Relaxed crystal structures

Li8Pr7Ge10 (Cmmm), relaxed in r2SCAN+rVV10:
{"group": "Cmmm", "cell": {"a": 6.908, "b": 33.593, "c": 4.452}, "sites": [["Li", "8p", 0.1882, 0.3567, 0], ["Li", "8q", 0.1905, 0.0751, 0.5], ["Pr", "2a", 0, 0, 0], ["Pr", "4i", 0, 0.4422, 0], ["Pr", "4j", 0, 0.1606, 0.5], ["Pr", "4j", 0, 0.2794, 0.5], ["Ge", "4h", 0.3168, 0, 0.5], ["Ge", "4i", 0, 0.0938, 0], ["Ge", "4j", 0, 0.373, 0.5], ["Ge", "8p", 0.1813, 0.2157, 0]]}

LiPtGe (P63/mmc), relaxed in r2SCAN+rVV10:
{"group": "P6_3/mmc", "cell": {"a": 4.324, "c": 5.408}, "sites": [["Li", "2a", 0, 0, 0], ["Pt", "2c", "1/3", "2/3", 0.25], ["Ge", "2d", "1/3", "2/3", 0.75]]}

LiPtGe (Pnma), relaxed in r2SCAN+rVV10:
{"group": "Pnma", "cell": {"a": 6.676, "b": 4.068, "c": 7.071}, "sites": [["Li", "4c", 0.0129, 0.25, 0.6719], ["Pt", "4c", 0.1511, 0.25, 0.0486], ["Ge", "4c", 0.7819, 0.25, 0.1308]]}

LiPtGe (Pnma), relaxed in PBEsol:
{"group": "Pnma", "cell": {"a": 6.616, "b": 4.055, "c": 7.114}, "sites": [["Li", "4c", 0.0156, 0.25, 0.6739], ["Pt", "4c", 0.1511, 0.25, 0.049], ["Ge", "4c", 0.7783, 0.25, 0.1306]]}

Pr2Zn3Ge6 (Cmcm), relaxed in r2SCAN+rVV10:
{"group": "Cmcm", "cell": {"a": 5.918, "b": 24.721, "c": 5.913}, "sites": [["Pr", "4c", 0, 0.1064, 0.25], ["Pr", "4c", 0, 0.3939, 0.25], ["Zn", "4c", 0, 0.6604, 0.25], ["Zn", "8e", 0.2379, 0, 0], ["Ge", "4c", 0, 0.5584, 0.25], ["Ge", "4c", 0, 0.9335, 0.25], ["Ge", "16h", 0.2148, 0.2016, 0.5351]]}

Li2Sr2Ge3 (Cmcm), relaxed in r2SCAN+rVV10:
{"group": "Cmcm", "cell": {"a": 4.612, "b": 19.703, "c": 7.111}, "sites": [["Li", "8f", 0, 0.1885, 0.0585], ["Sr", "4c", 0, 0.3397, 0.25], ["Sr", "4c", 0, 0.5572, 0.25], ["Ge", "4c", 0, 0.7213, 0.25], ["Ge", "8f", 0, 0.0564, 0.5762]]}

Li2Sr2Ge3 (Cmcm), relaxed in PBEsol:
{"group": "Cmcm", "cell": {"a": 4.572, "b": 19.577, "c": 7.093}, "sites": [["Li", "8f", 0, 0.1888, 0.0587], ["Sr", "4c", 0, 0.3405, 0.25], ["Sr", "4c", 0, 0.5571, 0.25], ["Ge", "4c", 0, 0.7219, 0.25], ["Ge", "8f", 0, 0.057, 0.5752]]}

Pr4GaGe3 (Pmm2), relaxed in r2SCAN+rVV10:
{"group": "Pmm2", "cell": {"a": 4.091, "b": 4.475, "c": 11.269}, "sites": [["Pr", "1a", 0, 0, 0], ["Pr", "1b", 0, 0.5, 0.4982], ["Pr", "1c", 0.5, 0, 0.2812], ["Pr", "1d", 0.5, 0.5, 0.7825], ["Ga", "1a", 0, 0, 0.7124], ["Ge", "1b", 0, 0.5, 0.2173], ["Ge", "1c", 0.5, 0, 0.5674], ["Ge", "1d", 0.5, 0.5, 0.0652]]}

Pr4GaGe3 (Pmm2), relaxed in PBEsol:
{"group": "Pmm2", "cell": {"a": 4.055, "b": 4.457, "c": 11.144}, "sites": [["Pr", "1a", 0, 0, 0.001], ["Pr", "1b", 0, 0.5, 0.499], ["Pr", "1c", 0.5, 0, 0.2791], ["Pr", "1d", 0.5, 0.5, 0.7814], ["Ga", "1a", 0, 0, 0.7134], ["Ge", "1b", 0, 0.5, 0.2195], ["Ge", "1c", 0.5, 0, 0.5643], ["Ge", "1d", 0.5, 0.5, 0.0637]]}

Pr3RuGe2 (Pnma), relaxed in r2SCAN+rVV10:
{"group": "Pnma", "cell": {"a": 12.198, "b": 4.288, "c": 11.644}, "sites": [["Pr", "4c", 0.0561, 0.25, 0.1272], ["Pr", "4c", 0.2225, 0.25, 0.7952], ["Pr", "4c", 0.3803, 0.25, 0.0531], ["Ru", "4c", 0.1309, 0.25, 0.3655], ["Ge", "4c", 0.3064, 0.25, 0.4922], ["Ge", "4c", 0.4829, 0.25, 0.8127]]}

Pr3RuGe2 (Pnma), relaxed in PBEsol:
{"group": "Pnma", "cell": {"a": 12.09, "b": 4.238, "c": 11.6}, "sites": [["Pr", "4c", 0.0546, 0.25, 0.1271], ["Pr", "4c", 0.2214, 0.25, 0.7955], ["Pr", "4c", 0.3802, 0.25, 0.0548], ["Ru", "4c", 0.1308, 0.25, 0.3687], ["Ge", "4c", 0.3072, 0.25, 0.4942], ["Ge", "4c", 0.4814, 0.25, 0.8126]]}
